Relaxed crystal structures

Nb4MoSe10 (R3m), relaxed in r2SCAN:
{"group": "R3m", "cell": {"a": 3.456, "c": 100.646}, "sites": [["Nb", "3a", 0, 0, 0], ["Nb", "3a", 0, 0, 0.2008], ["Nb", "3a", 0, 0, 0.4003], ["Nb", "3a", 0, 0, 0.8005], ["Mo", "3a", 0, 0, 0.6006], ["Se", "3a", 0, 0, 0.0503], ["Se", "3a", 0, 0, 0.0837], ["Se", "3a", 0, 0, 0.2512], ["Se", "3a", 0, 0, 0.2832], ["Se", "3a", 0, 0, 0.4506], ["Se", "3a", 0, 0, 0.4839], ["Se", "3a", 0, 0, 0.65], ["Se", "3a", 0, 0, 0.6833], ["Se", "3a", 0, 0, 0.8509], ["Se", "3a", 0, 0, 0.8842]]}

TaNbSe (P4/nmm), relaxed in r2SCAN:
{"group": "P4/nmm", "origin": 2, "cell": {"a": 3.386, "c": 10.175}, "sites": [["Ta", "2c", 0.25, 0.25, 0.0755], ["Nb", "2c", 0.25, 0.25, 0.7614], ["Se", "2c", 0.25, 0.25, 0.3539]]}

K2Nb3Se6 (R32), relaxed in r2SCAN:
{"group": "R32", "cell": {"a": 6.146, "c": 24.84}, "sites": [["K", "6c", 0, 0, 0.1667], ["Nb", "3a", 0, 0, 0], ["Nb", "6c", 0, 0, 0.3329], ["Se", "18f", 0.0005, 0.3308, 0.6009]]}

Tl2Nb3Se6 (P-62m), relaxed in r2SCAN:
{"group": "P-62m", "cell": {"a": 6.11, "c": 8.383}, "sites": [["Tl", "2d", "1/3", "2/3", 0.5], ["Nb", "1a", 0, 0, 0], ["Nb", "2c", "1/3", "2/3", 0], ["Se", "6i", 0.3317, 0, 0.1955]]}
